Relaxed structures from a DFT study of H at the Σ9 (111)/(-1-15)[1-10] asymmetric tilt grain boundary in fcc Cu

They can include metastable forms and reference structures, such as a clean host or a free molecule. Learned potentials proposed many of the starting structures, and made any amorphous part.

A periodic cell (Cu216H), relaxed in r2SCAN with the first 36 atoms held:
217
Lattice="7.5851 0 0 0 13.1378 0 0 6.1468 25.0538" pbc="T T T"
Cu 1.896 10.55 0.314
Cu 4.425 10.55 0.314
Cu 6.953 10.55 0.314
Cu 0.632 3.901 0.611
Cu 3.16 3.901 0.611
Cu 5.689 3.901 0.611
Cu 0.632 8.397 0.719
Cu 3.16 8.397 0.719
Cu 5.689 8.397 0.719
Cu 0.632 12.744 0.746
Cu 3.16 12.744 0.746
Cu 5.689 12.744 0.746
Cu 1.896 1.789 0.836
Cu 4.425 1.789 0.836
Cu 6.953 1.789 0.836
Cu 1.896 6.117 0.781
Cu 4.425 6.117 0.781
Cu 6.953 6.117 0.781
Cu 0.632 15.671 23.063
Cu 3.16 15.671 23.063
Cu 5.689 15.671 23.063
Cu 1.896 9.427 23.231
Cu 4.425 9.427 23.231
Cu 6.953 9.427 23.231
Cu 0.632 18.055 23.549
Cu 3.16 18.055 23.549
Cu 5.689 18.055 23.549
Cu 0.632 11.553 23.761
Cu 3.16 11.553 23.761
Cu 5.689 11.553 23.761
Cu 0.632 7.413 23.896
Cu 3.16 7.413 23.896
Cu 5.689 7.413 23.896
Cu 1.896 13.727 23.872
Cu 4.425 13.727 23.872
Cu 6.953 13.727 23.872
Cu 0.634 9.896 2.624
Cu 3.163 9.896 2.624
Cu 5.692 9.897 2.623
Cu 1.899 12.025 2.743
Cu 4.427 12.026 2.743
Cu 6.955 12.026 2.743
Cu 0.635 1.075 2.836
Cu 3.163 1.075 2.836
Cu 5.692 1.076 2.837
Cu 1.901 3.288 2.788
Cu 4.429 3.288 2.788
Cu 6.957 3.288 2.789
Cu 0.635 5.439 2.802
Cu 3.164 5.439 2.802
Cu 5.692 5.439 2.802
Cu 1.899 7.662 2.759
Cu 4.428 7.663 2.76
Cu 6.956 7.663 2.76
Cu 1.904 9.145 4.744
Cu 4.432 9.146 4.745
Cu 6.96 9.146 4.745
Cu 0.64 6.933 4.813
Cu 3.168 6.932 4.813
Cu 5.697 6.933 4.813
Cu 0.639 11.311 4.786
Cu 3.167 11.311 4.786
Cu 5.695 11.311 4.786
Cu 1.903 13.494 4.848
Cu 0.641 2.554 4.864
Cu 3.169 2.554 4.864
Cu 5.697 2.555 4.867
Cu 1.903 4.733 4.872
Cu 4.433 4.733 4.874
Cu 6.959 4.733 4.874
Cu 4.432 13.496 4.85
Cu 6.96 13.496 4.85
Cu 0.641 8.406 6.827
Cu 3.169 8.407 6.827
Cu 5.698 8.407 6.828
Cu 1.904 10.58 6.845
Cu 4.433 10.582 6.848
Cu 6.961 10.582 6.848
Cu 1.906 1.822 6.924
Cu 4.435 1.825 6.929
Cu 6.963 1.825 6.929
Cu 0.639 3.996 6.948
Cu 3.171 3.996 6.947
Cu 1.904 6.208 6.886
Cu 4.433 6.209 6.884
Cu 6.961 6.209 6.885
Cu 0.642 12.776 6.873
Cu 3.171 12.776 6.873
Cu 5.698 12.777 6.874
Cu 5.698 3.994 6.96
Cu 0.64 5.48 8.935
Cu 3.176 5.48 8.935
Cu 5.701 5.482 8.937
Cu 1.909 7.697 8.902
Cu 4.438 7.698 8.902
Cu 6.966 7.698 8.903
Cu 0.645 9.844 8.925
Cu 3.173 9.844 8.925
Cu 5.702 9.845 8.926
Cu 1.911 12.048 8.882
Cu 4.44 12.054 8.888
Cu 6.967 12.054 8.888
Cu 1.91 3.253 9.042
Cu 0.647 14.245 8.976
Cu 3.174 14.246 8.976
Cu 5.703 14.247 8.977
Cu 4.44 3.247 9.071
Cu 6.966 3.247 9.07
Cu 0.647 7.019 10.929
Cu 3.177 7.018 10.929
Cu 5.705 7.015 10.929
Cu 0.648 11.329 10.893
Cu 3.181 11.329 10.893
Cu 5.707 11.333 10.893
Cu 4.438 4.744 10.978
Cu 6.966 4.744 10.978
Cu 1.909 4.761 10.957
Cu 1.913 13.485 10.965
Cu 4.446 13.511 10.979
Cu 6.964 13.511 10.979
Cu 1.916 9.225 11.104
Cu 4.445 9.223 11.102
Cu 6.971 9.224 11.103
Cu 0.614 15.694 11.274
Cu 3.209 15.695 11.272
Cu 5.704 15.726 11.402
H 1.914 15.878 12.382
Cu 5.696 5.544 12.883
Cu 0.638 5.554 12.884
Cu 3.17 5.554 12.885
Cu 1.912 11.875 12.886
Cu 4.439 11.874 12.886
Cu 6.969 11.873 12.886
Cu 1.903 7.723 13.008
Cu 4.435 7.726 13.008
Cu 6.956 7.725 13.009
Cu 1.917 14.382 13.232
Cu 4.458 14.377 13.229
Cu 6.96 14.377 13.228
Cu 0.645 9.851 13.537
Cu 3.174 9.851 13.537
Cu 5.702 9.857 13.545
Cu 4.443 3.628 13.768
Cu 6.951 3.627 13.767
Cu 1.905 3.674 13.872
Cu 0.648 12.766 14.73
Cu 3.175 12.766 14.731
Cu 5.704 12.754 14.738
Cu 1.902 6.101 14.87
Cu 4.431 6.101 14.867
Cu 6.957 6.101 14.867
Cu 1.913 8.504 15.314
Cu 4.441 8.504 15.315
Cu 6.97 8.504 15.315
Cu 0.635 15.138 15.302
Cu 3.183 15.139 15.303
Cu 5.702 15.139 15.291
Cu 1.906 10.897 15.75
Cu 4.431 10.897 15.749
Cu 6.967 10.897 15.75
Cu 0.63 4.342 15.989
Cu 3.173 4.343 15.99
Cu 5.694 4.338 15.98
Cu 1.908 13.433 16.731
Cu 4.437 13.432 16.733
Cu 6.964 13.433 16.733
Cu 0.64 6.883 16.829
Cu 3.17 6.883 16.829
Cu 5.698 6.88 16.828
Cu 0.643 9.28 17.348
Cu 3.17 9.281 17.348
Cu 5.699 9.28 17.345
Cu 1.904 15.832 17.383
Cu 4.435 15.83 17.386
Cu 6.958 15.83 17.386
Cu 5.694 11.648 17.897
Cu 0.638 11.65 17.895
Cu 3.166 11.65 17.895
Cu 1.901 5.126 18.033
Cu 4.429 5.124 18.033
Cu 6.957 5.123 18.032
Cu 0.64 14.16 18.775
Cu 3.168 14.159 18.775
Cu 5.697 14.158 18.778
Cu 1.904 7.622 18.876
Cu 4.433 7.621 18.875
Cu 6.96 7.621 18.875
Cu 1.9 9.992 19.419
Cu 4.428 9.991 19.419
Cu 6.957 9.991 19.419
Cu 0.637 16.587 19.425
Cu 3.165 16.587 19.425
Cu 5.693 16.587 19.428
Cu 1.899 12.387 19.942
Cu 4.427 12.386 19.942
Cu 6.957 12.387 19.942
Cu 0.634 5.848 20.067
Cu 3.163 5.848 20.067
Cu 5.691 5.847 20.067
Cu 1.902 14.948 20.839
Cu 4.43 14.948 20.839
Cu 6.96 14.948 20.839
Cu 0.636 8.38 21.014
Cu 3.165 8.38 21.015
Cu 5.693 8.38 21.014
Cu 0.629 10.766 21.454
Cu 3.158 10.766 21.454
Cu 5.686 10.766 21.453
Cu 1.897 17.281 21.509
Cu 4.425 17.281 21.511
Cu 6.954 17.281 21.511
Cu 0.637 13.164 21.897
Cu 3.165 13.164 21.898
Cu 5.694 13.165 21.897
Cu 1.896 6.533 22.051
Cu 4.425 6.533 22.051
Cu 6.953 6.533 22.051

A periodic cell (Cu216H), relaxed in r2SCAN with the first 36 atoms held:
217
Lattice="7.5851 0 0 0 13.1378 0 0 6.1468 25.0538" pbc="T T T"
Cu 1.896 10.55 0.314
Cu 4.425 10.55 0.314
Cu 6.953 10.55 0.314
Cu 0.632 3.901 0.611
Cu 3.16 3.901 0.611
Cu 5.689 3.901 0.611
Cu 0.632 8.397 0.719
Cu 3.16 8.397 0.719
Cu 5.689 8.397 0.719
Cu 0.632 12.744 0.746
Cu 3.16 12.744 0.746
Cu 5.689 12.744 0.746
Cu 1.896 1.789 0.836
Cu 4.425 1.789 0.836
Cu 6.953 1.789 0.836
Cu 1.896 6.117 0.781
Cu 4.425 6.117 0.781
Cu 6.953 6.117 0.781
Cu 0.632 15.671 23.063
Cu 3.16 15.671 23.063
Cu 5.689 15.671 23.063
Cu 1.896 9.427 23.231
Cu 4.425 9.427 23.231
Cu 6.953 9.427 23.231
Cu 0.632 18.055 23.549
Cu 3.16 18.055 23.549
Cu 5.689 18.055 23.549
Cu 0.632 11.553 23.761
Cu 3.16 11.553 23.761
Cu 5.689 11.553 23.761
Cu 0.632 7.413 23.896
Cu 3.16 7.413 23.896
Cu 5.689 7.413 23.896
Cu 1.896 13.727 23.872
Cu 4.425 13.727 23.872
Cu 6.953 13.727 23.872
Cu 0.635 9.901 2.622
Cu 3.163 9.901 2.623
Cu 5.691 9.901 2.623
Cu 1.899 12.032 2.744
Cu 4.427 12.032 2.744
Cu 6.955 12.032 2.744
Cu 0.635 1.083 2.834
Cu 3.163 1.083 2.834
Cu 5.691 1.083 2.835
Cu 1.901 3.296 2.788
Cu 4.429 3.296 2.787
Cu 6.957 3.296 2.788
Cu 0.635 5.445 2.805
Cu 3.164 5.446 2.806
Cu 5.692 5.446 2.807
Cu 1.899 7.669 2.761
Cu 4.428 7.669 2.761
Cu 6.956 7.668 2.761
Cu 1.903 9.155 4.748
Cu 4.432 9.154 4.748
Cu 6.96 9.154 4.747
Cu 0.639 6.942 4.815
Cu 3.168 6.944 4.816
Cu 5.697 6.943 4.816
Cu 0.638 11.318 4.784
Cu 3.167 11.319 4.786
Cu 5.695 11.319 4.786
Cu 1.903 13.507 4.843
Cu 4.431 13.507 4.845
Cu 6.96 13.507 4.844
Cu 0.64 2.566 4.863
Cu 3.17 2.567 4.864
Cu 5.696 2.567 4.863
Cu 1.903 4.742 4.879
Cu 4.432 4.742 4.881
Cu 6.96 4.742 4.879
Cu 0.64 8.42 6.831
Cu 3.168 8.421 6.833
Cu 5.697 8.421 6.833
Cu 1.907 1.843 6.919
Cu 4.434 1.842 6.924
Cu 6.961 1.843 6.92
Cu 1.903 6.224 6.888
Cu 4.432 6.225 6.887
Cu 6.961 6.223 6.888
Cu 1.904 10.595 6.851
Cu 4.432 10.595 6.851
Cu 6.961 10.595 6.851
Cu 0.641 12.789 6.859
Cu 3.17 12.792 6.864
Cu 5.698 12.792 6.864
Cu 0.64 4.008 6.962
Cu 3.168 4.009 6.964
Cu 5.698 4.009 6.964
Cu 0.643 5.501 8.937
Cu 3.172 5.503 8.936
Cu 5.699 5.503 8.936
Cu 1.909 7.717 8.91
Cu 4.437 7.72 8.909
Cu 6.965 7.717 8.909
Cu 0.644 9.86 8.931
Cu 3.172 9.864 8.934
Cu 5.701 9.864 8.934
Cu 1.909 12.081 8.877
Cu 4.439 12.08 8.875
Cu 6.969 12.08 8.877
Cu 0.646 14.263 8.946
Cu 3.176 14.269 8.962
Cu 5.701 14.269 8.962
Cu 1.909 3.257 9.087
Cu 4.438 3.263 9.086
Cu 6.966 3.257 9.088
Cu 3.176 7.049 10.936
Cu 5.705 7.05 10.936
Cu 0.647 7.051 10.937
Cu 0.65 11.366 10.874
Cu 3.179 11.376 10.873
Cu 5.706 11.376 10.873
Cu 1.913 4.786 10.967
Cu 4.437 4.786 10.967
Cu 6.961 4.786 10.967
Cu 1.939 13.554 10.958
Cu 4.441 13.568 10.972
Cu 6.942 13.553 10.958
Cu 1.917 9.264 11.132
Cu 4.444 9.266 11.132
Cu 6.971 9.264 11.132
Cu 0.645 15.83 11.405
Cu 3.189 15.78 11.425
Cu 5.689 15.781 11.428
H 0.65 14.227 12.022
Cu 0.639 5.538 12.884
Cu 3.169 5.543 12.886
Cu 5.695 5.543 12.886
Cu 1.918 11.833 12.882
Cu 6.962 11.831 12.883
Cu 4.44 11.863 12.872
Cu 1.903 7.72 13.016
Cu 4.433 7.721 13.016
Cu 6.961 7.721 13.016
Cu 4.443 14.365 13.232
Cu 1.95 14.367 13.255
Cu 6.936 14.365 13.255
Cu 0.646 9.842 13.573
Cu 3.18 9.841 13.571
Cu 5.696 9.842 13.573
Cu 4.432 3.61 13.741
Cu 1.907 3.625 13.767
Cu 6.958 3.623 13.763
Cu 0.647 12.728 14.738
Cu 3.176 12.735 14.734
Cu 5.704 12.735 14.734
Cu 1.901 6.093 14.869
Cu 4.43 6.092 14.869
Cu 6.958 6.093 14.869
Cu 1.914 8.491 15.329
Cu 4.441 8.489 15.331
Cu 6.97 8.491 15.33
Cu 0.645 15.127 15.293
Cu 3.175 15.129 15.29
Cu 5.7 15.129 15.288
Cu 1.908 10.882 15.768
Cu 4.434 10.884 15.766
Cu 6.962 10.882 15.768
Cu 0.637 4.327 15.97
Cu 3.167 4.327 15.968
Cu 5.692 4.327 15.968
Cu 1.908 13.425 16.729
Cu 4.436 13.425 16.729
Cu 6.963 13.425 16.729
Cu 0.641 6.87 16.833
Cu 3.168 6.868 16.833
Cu 5.698 6.868 16.833
Cu 0.643 9.269 17.358
Cu 3.172 9.269 17.359
Cu 5.699 9.269 17.359
Cu 1.904 15.823 17.378
Cu 4.432 15.821 17.375
Cu 6.959 15.822 17.378
Cu 0.638 11.644 17.899
Cu 3.166 11.644 17.901
Cu 5.694 11.644 17.901
Cu 1.9 5.11 18.026
Cu 4.428 5.11 18.026
Cu 6.957 5.11 18.025
Cu 0.64 14.153 18.771
Cu 3.169 14.153 18.774
Cu 5.696 14.153 18.774
Cu 1.905 7.613 18.88
Cu 4.432 7.611 18.88
Cu 6.961 7.613 18.88
Cu 1.9 9.986 19.424
Cu 4.428 9.986 19.424
Cu 6.957 9.986 19.424
Cu 0.636 16.578 19.422
Cu 3.166 16.578 19.422
Cu 5.692 16.578 19.422
Cu 1.899 12.383 19.944
Cu 4.428 12.383 19.944
Cu 6.956 12.383 19.944
Cu 0.634 5.838 20.063
Cu 3.162 5.837 20.064
Cu 5.691 5.838 20.063
Cu 1.902 14.943 20.836
Cu 4.43 14.944 20.838
Cu 6.959 14.943 20.837
Cu 0.636 8.376 21.017
Cu 3.164 8.377 21.018
Cu 5.693 8.377 21.017
Cu 0.63 10.763 21.456
Cu 3.158 10.764 21.456
Cu 5.686 10.764 21.456
Cu 1.897 17.276 21.508
Cu 4.425 17.277 21.51
Cu 6.953 17.276 21.508
Cu 0.637 13.162 21.898
Cu 3.165 13.162 21.898
Cu 5.693 13.163 21.898
Cu 1.896 6.528 22.049
Cu 4.425 6.529 22.049
Cu 6.953 6.528 22.049

A periodic cell (Cu216H), relaxed in r2SCAN with the first 36 atoms held:
217
Lattice="7.5851 0 0 0 13.1378 0 0 6.1468 25.0538" pbc="T T T"
Cu 1.896 10.55 0.314
Cu 4.425 10.55 0.314
Cu 6.953 10.55 0.314
Cu 0.632 3.901 0.611
Cu 3.16 3.901 0.611
Cu 5.689 3.901 0.611
Cu 0.632 8.397 0.719
Cu 3.16 8.397 0.719
Cu 5.689 8.397 0.719
Cu 0.632 12.744 0.746
Cu 3.16 12.744 0.746
Cu 5.689 12.744 0.746
Cu 1.896 1.789 0.836
Cu 4.425 1.789 0.836
Cu 6.953 1.789 0.836
Cu 1.896 6.117 0.781
Cu 4.425 6.117 0.781
Cu 6.953 6.117 0.781
Cu 0.632 15.671 23.063
Cu 3.16 15.671 23.063
Cu 5.689 15.671 23.063
Cu 1.896 9.427 23.231
Cu 4.425 9.427 23.231
Cu 6.953 9.427 23.231
Cu 0.632 18.055 23.549
Cu 3.16 18.055 23.549
Cu 5.689 18.055 23.549
Cu 0.632 11.553 23.761
Cu 3.16 11.553 23.761
Cu 5.689 11.553 23.761
Cu 0.632 7.413 23.896
Cu 3.16 7.413 23.896
Cu 5.689 7.413 23.896
Cu 1.896 13.727 23.872
Cu 4.425 13.727 23.872
Cu 6.953 13.727 23.872
Cu 0.636 9.898 2.623
Cu 3.164 9.898 2.623
Cu 5.692 9.898 2.623
Cu 1.899 12.029 2.744
Cu 4.427 12.029 2.743
Cu 6.956 12.029 2.743
Cu 0.635 1.079 2.836
Cu 3.164 1.079 2.836
Cu 5.692 1.079 2.836
Cu 1.901 3.291 2.789
Cu 4.43 3.291 2.789
Cu 6.958 3.291 2.789
Cu 0.636 5.441 2.805
Cu 3.164 5.441 2.805
Cu 5.692 5.441 2.804
Cu 1.9 7.664 2.761
Cu 4.428 7.664 2.76
Cu 6.957 7.664 2.76
Cu 1.905 9.149 4.746
Cu 4.433 9.148 4.745
Cu 6.961 9.148 4.745
Cu 0.64 6.936 4.816
Cu 3.169 6.936 4.816
Cu 5.697 6.936 4.816
Cu 0.64 11.315 4.785
Cu 3.168 11.314 4.785
Cu 5.696 11.315 4.785
Cu 1.904 13.501 4.848
Cu 4.433 13.5 4.847
Cu 6.961 13.501 4.847
Cu 0.642 2.559 4.866
Cu 3.17 2.559 4.866
Cu 5.698 2.559 4.866
Cu 1.905 4.735 4.88
Cu 4.433 4.736 4.878
Cu 6.961 4.737 4.878
Cu 0.641 8.411 6.829
Cu 3.17 8.411 6.829
Cu 5.698 8.411 6.829
Cu 1.905 10.587 6.848
Cu 4.434 10.585 6.845
Cu 6.962 10.585 6.845
Cu 1.906 1.832 6.927
Cu 4.435 1.83 6.927
Cu 6.963 1.831 6.927
Cu 1.905 6.214 6.889
Cu 4.433 6.212 6.891
Cu 6.961 6.212 6.89
Cu 0.643 12.783 6.868
Cu 3.171 12.783 6.868
Cu 5.699 12.783 6.869
Cu 0.639 4 6.96
Cu 3.171 4.001 6.96
Cu 5.698 4 6.958
Cu 0.646 5.487 8.944
Cu 3.172 5.487 8.944
Cu 5.702 5.486 8.945
Cu 1.91 7.705 8.905
Cu 4.438 7.705 8.906
Cu 6.968 7.704 8.906
Cu 0.646 9.852 8.925
Cu 3.174 9.852 8.925
Cu 5.703 9.85 8.925
Cu 1.912 12.066 8.881
Cu 4.44 12.061 8.876
Cu 6.969 12.061 8.875
Cu 0.649 14.257 8.972
Cu 3.174 14.256 8.972
Cu 5.704 14.254 8.974
Cu 1.91 3.255 9.072
Cu 4.438 3.252 9.076
Cu 6.968 3.252 9.076
Cu 0.649 7.029 10.933
Cu 3.177 7.03 10.934
Cu 5.706 7.034 10.931
Cu 0.654 11.346 10.88
Cu 3.177 11.346 10.88
Cu 5.708 11.348 10.878
Cu 1.911 4.748 10.984
Cu 4.437 4.752 10.982
Cu 6.968 4.752 10.982
Cu 1.914 13.53 10.974
Cu 4.435 13.517 10.962
Cu 6.979 13.518 10.962
Cu 1.917 9.238 11.11
Cu 4.446 9.242 11.111
Cu 6.975 9.243 11.111
Cu 5.705 15.709 11.294
Cu 0.658 15.726 11.366
Cu 3.165 15.725 11.362
Cu 0.642 5.559 12.887
Cu 3.168 5.559 12.887
Cu 5.697 5.573 12.883
Cu 1.912 11.869 12.875
Cu 4.442 11.871 12.872
Cu 6.967 11.871 12.872
Cu 1.905 7.734 13.013
Cu 4.431 7.737 13.013
Cu 6.964 7.737 13.012
Cu 1.913 14.377 13.223
Cu 4.411 14.364 13.222
Cu 6.998 14.364 13.223
H 5.698 15.634 13.165
Cu 0.646 9.862 13.559
Cu 3.174 9.861 13.559
Cu 5.703 9.861 13.56
Cu 1.906 3.616 13.726
Cu 4.415 3.647 13.771
Cu 6.984 3.647 13.77
Cu 0.645 12.749 14.728
Cu 3.177 12.749 14.728
Cu 5.703 12.737 14.732
Cu 1.902 6.105 14.87
Cu 4.431 6.101 14.869
Cu 6.958 6.101 14.869
Cu 1.915 8.504 15.323
Cu 4.443 8.501 15.323
Cu 6.97 8.5 15.322
Cu 0.654 15.134 15.291
Cu 3.165 15.134 15.29
Cu 5.702 15.129 15.307
Cu 1.906 10.897 15.758
Cu 4.433 10.89 15.766
Cu 6.965 10.889 15.764
Cu 0.639 4.332 15.964
Cu 3.164 4.331 15.963
Cu 5.695 4.341 15.983
Cu 1.907 13.428 16.728
Cu 4.435 13.43 16.724
Cu 6.965 13.43 16.724
Cu 0.641 6.878 16.831
Cu 3.171 6.878 16.831
Cu 5.698 6.88 16.832
Cu 0.644 9.277 17.354
Cu 3.17 9.277 17.355
Cu 5.7 9.278 17.355
Cu 1.904 15.828 17.379
Cu 4.43 15.829 17.376
Cu 6.963 15.829 17.376
Cu 0.636 11.65 17.9
Cu 3.166 11.65 17.901
Cu 5.694 11.651 17.899
Cu 1.901 5.116 18.021
Cu 4.428 5.119 18.028
Cu 6.96 5.12 18.028
Cu 0.639 14.157 18.772
Cu 3.169 14.157 18.772
Cu 5.696 14.157 18.772
Cu 1.905 7.617 18.878
Cu 4.433 7.619 18.879
Cu 6.962 7.619 18.879
Cu 1.899 9.991 19.422
Cu 4.429 9.99 19.423
Cu 6.957 9.991 19.423
Cu 0.637 16.583 19.422
Cu 3.165 16.583 19.422
Cu 5.694 16.583 19.421
Cu 1.899 12.388 19.943
Cu 4.428 12.387 19.944
Cu 6.956 12.388 19.944
Cu 0.636 5.842 20.063
Cu 3.162 5.842 20.063
Cu 5.692 5.844 20.064
Cu 1.902 14.946 20.836
Cu 4.431 14.947 20.837
Cu 6.959 14.946 20.836
Cu 0.637 8.379 21.015
Cu 3.165 8.379 21.015
Cu 5.694 8.38 21.018
Cu 0.629 10.766 21.455
Cu 3.157 10.766 21.455
Cu 5.686 10.766 21.455
Cu 1.897 17.278 21.508
Cu 4.426 17.279 21.508
Cu 6.953 17.279 21.508
Cu 0.637 13.165 21.898
Cu 3.165 13.165 21.898
Cu 5.693 13.165 21.898
Cu 1.897 6.531 22.05
Cu 4.425 6.531 22.049
Cu 6.954 6.531 22.049

A periodic cell (Cu216H), relaxed in r2SCAN with the first 36 atoms held:
217
Lattice="7.5851 0 0 0 13.1378 0 0 6.1468 25.0538" pbc="T T T"
Cu 1.896 10.55 0.314
Cu 4.425 10.55 0.314
Cu 6.953 10.55 0.314
Cu 0.632 3.901 0.611
Cu 3.16 3.901 0.611
Cu 5.689 3.901 0.611
Cu 0.632 8.397 0.719
Cu 3.16 8.397 0.719
Cu 5.689 8.397 0.719
Cu 0.632 12.744 0.746
Cu 3.16 12.744 0.746
Cu 5.689 12.744 0.746
Cu 1.896 1.789 0.836
Cu 4.425 1.789 0.836
Cu 6.953 1.789 0.836
Cu 1.896 6.117 0.781
Cu 4.425 6.117 0.781
Cu 6.953 6.117 0.781
Cu 0.632 15.671 23.063
Cu 3.16 15.671 23.063
Cu 5.689 15.671 23.063
Cu 1.896 9.427 23.231
Cu 4.425 9.427 23.231
Cu 6.953 9.427 23.231
Cu 0.632 18.055 23.549
Cu 3.16 18.055 23.549
Cu 5.689 18.055 23.549
Cu 0.632 11.553 23.761
Cu 3.16 11.553 23.761
Cu 5.689 11.553 23.761
Cu 0.632 7.413 23.896
Cu 3.16 7.413 23.896
Cu 5.689 7.413 23.896
Cu 1.896 13.727 23.872
Cu 4.425 13.727 23.872
Cu 6.953 13.727 23.872
Cu 0.636 9.893 2.626
Cu 3.164 9.893 2.625
Cu 5.693 9.893 2.625
Cu 1.899 12.024 2.742
Cu 4.428 12.025 2.743
Cu 6.956 12.024 2.741
Cu 0.636 1.075 2.836
Cu 3.163 1.076 2.836
Cu 5.692 1.076 2.836
Cu 1.902 3.288 2.79
Cu 4.43 3.288 2.79
Cu 6.958 3.288 2.79
Cu 0.636 5.437 2.806
Cu 3.164 5.438 2.806
Cu 5.693 5.438 2.806
Cu 1.9 7.659 2.762
Cu 4.428 7.66 2.762
Cu 6.956 7.659 2.762
Cu 1.905 9.139 4.748
Cu 4.433 9.141 4.747
Cu 6.962 9.14 4.748
Cu 0.64 6.927 4.82
Cu 3.17 6.928 4.821
Cu 5.697 6.927 4.821
Cu 0.64 11.307 4.784
Cu 3.168 11.307 4.784
Cu 5.697 11.308 4.784
Cu 1.904 13.493 4.846
Cu 4.433 13.495 4.848
Cu 6.961 13.493 4.846
Cu 0.641 2.553 4.865
Cu 3.17 2.553 4.868
Cu 5.698 2.553 4.868
Cu 1.905 4.73 4.881
Cu 4.433 4.731 4.881
Cu 6.961 4.73 4.881
Cu 0.642 8.398 6.833
Cu 3.172 8.4 6.833
Cu 5.698 8.4 6.833
Cu 1.906 10.576 6.844
Cu 4.434 10.577 6.845
Cu 6.963 10.576 6.845
Cu 1.907 1.822 6.926
Cu 4.436 1.825 6.931
Cu 6.964 1.821 6.926
Cu 1.907 6.201 6.898
Cu 4.434 6.2 6.904
Cu 6.962 6.201 6.898
Cu 0.643 12.774 6.868
Cu 3.171 12.774 6.867
Cu 5.7 12.773 6.867
Cu 0.642 3.992 6.96
Cu 3.172 3.993 6.963
Cu 5.697 3.994 6.964
Cu 1.914 7.691 8.91
Cu 4.44 7.689 8.915
Cu 6.966 7.691 8.91
Cu 0.647 9.836 8.924
Cu 3.176 9.838 8.922
Cu 5.703 9.839 8.922
Cu 1.913 12.048 8.876
Cu 6.969 12.049 8.876
Cu 4.441 12.052 8.877
Cu 0.647 5.474 8.956
Cu 3.174 5.468 8.965
Cu 5.704 5.469 8.965
Cu 0.648 14.243 8.973
Cu 3.177 14.243 8.973
Cu 5.704 14.243 8.972
Cu 1.915 3.243 9.067
Cu 4.439 3.243 9.085
Cu 6.964 3.243 9.068
Cu 0.649 7.035 10.935
Cu 3.175 7.011 10.946
Cu 5.709 7.011 10.946
Cu 0.652 11.33 10.877
Cu 3.181 11.329 10.878
Cu 5.706 11.329 10.878
Cu 1.922 4.728 11.002
Cu 4.439 4.72 11.018
Cu 6.957 4.728 11.003
Cu 1.92 13.498 10.966
Cu 4.442 13.5 10.965
Cu 6.965 13.498 10.966
Cu 1.92 9.231 11.109
Cu 4.446 9.22 11.102
Cu 6.972 9.231 11.109
Cu 0.648 15.636 11.288
Cu 3.189 15.684 11.363
Cu 5.692 15.685 11.363
H 0.651 4.022 12.208
Cu 0.641 5.607 12.92
Cu 3.181 5.577 12.916
Cu 5.688 5.577 12.916
Cu 1.913 11.861 12.868
Cu 4.441 11.861 12.87
Cu 6.969 11.862 12.868
Cu 1.908 7.744 13.023
Cu 4.434 7.749 13.023
Cu 6.96 7.744 13.023
Cu 1.917 14.365 13.213
Cu 4.444 14.359 13.211
Cu 6.97 14.364 13.213
Cu 0.647 9.865 13.572
Cu 3.175 9.865 13.571
Cu 5.705 9.865 13.571
Cu 1.917 3.622 13.749
Cu 4.434 3.607 13.687
Cu 6.949 3.621 13.749
Cu 0.648 12.746 14.718
Cu 3.177 12.745 14.72
Cu 5.705 12.746 14.72
Cu 1.906 6.124 14.895
Cu 4.432 6.123 14.895
Cu 6.957 6.124 14.895
Cu 1.914 8.518 15.337
Cu 4.443 8.515 15.335
Cu 6.97 8.518 15.337
Cu 0.645 15.134 15.265
Cu 3.175 15.137 15.26
Cu 5.702 15.137 15.261
Cu 1.908 10.906 15.771
Cu 4.436 10.903 15.77
Cu 6.965 10.906 15.772
Cu 3.168 4.331 15.942
Cu 5.693 4.331 15.942
Cu 0.638 4.334 15.95
Cu 1.909 13.436 16.713
Cu 4.437 13.439 16.712
Cu 6.966 13.436 16.713
Cu 0.642 6.894 16.85
Cu 3.17 6.893 16.85
Cu 5.699 6.893 16.85
Cu 0.644 9.29 17.366
Cu 3.172 9.29 17.365
Cu 5.7 9.289 17.366
Cu 1.905 15.83 17.36
Cu 4.433 15.83 17.358
Cu 6.96 15.83 17.36
Cu 0.639 11.662 17.904
Cu 3.168 11.663 17.903
Cu 5.695 11.663 17.902
Cu 1.901 5.116 18.011
Cu 4.43 5.114 18.008
Cu 6.957 5.116 18.01
Cu 0.641 14.163 18.761
Cu 3.169 14.162 18.761
Cu 5.697 14.162 18.761
Cu 1.905 7.627 18.893
Cu 4.433 7.626 18.892
Cu 6.962 7.627 18.893
Cu 1.902 10 19.429
Cu 4.43 9.999 19.43
Cu 6.957 10 19.429
Cu 0.637 16.584 19.41
Cu 3.166 16.583 19.411
Cu 5.694 16.583 19.411
Cu 1.901 12.398 19.946
Cu 4.428 12.398 19.946
Cu 6.957 12.398 19.945
Cu 0.634 5.84 20.055
Cu 3.163 5.839 20.054
Cu 5.691 5.84 20.055
Cu 1.902 14.948 20.829
Cu 4.431 14.949 20.83
Cu 6.959 14.948 20.828
Cu 0.637 8.385 21.027
Cu 3.165 8.385 21.026
Cu 5.693 8.385 21.027
Cu 0.63 10.773 21.457
Cu 3.158 10.773 21.457
Cu 5.687 10.773 21.457
Cu 1.897 17.278 21.503
Cu 4.425 17.278 21.505
Cu 6.954 17.278 21.504
Cu 0.637 13.171 21.9
Cu 3.165 13.171 21.9
Cu 5.694 13.171 21.9
Cu 1.897 6.529 22.045
Cu 4.425 6.529 22.045
Cu 6.953 6.529 22.045
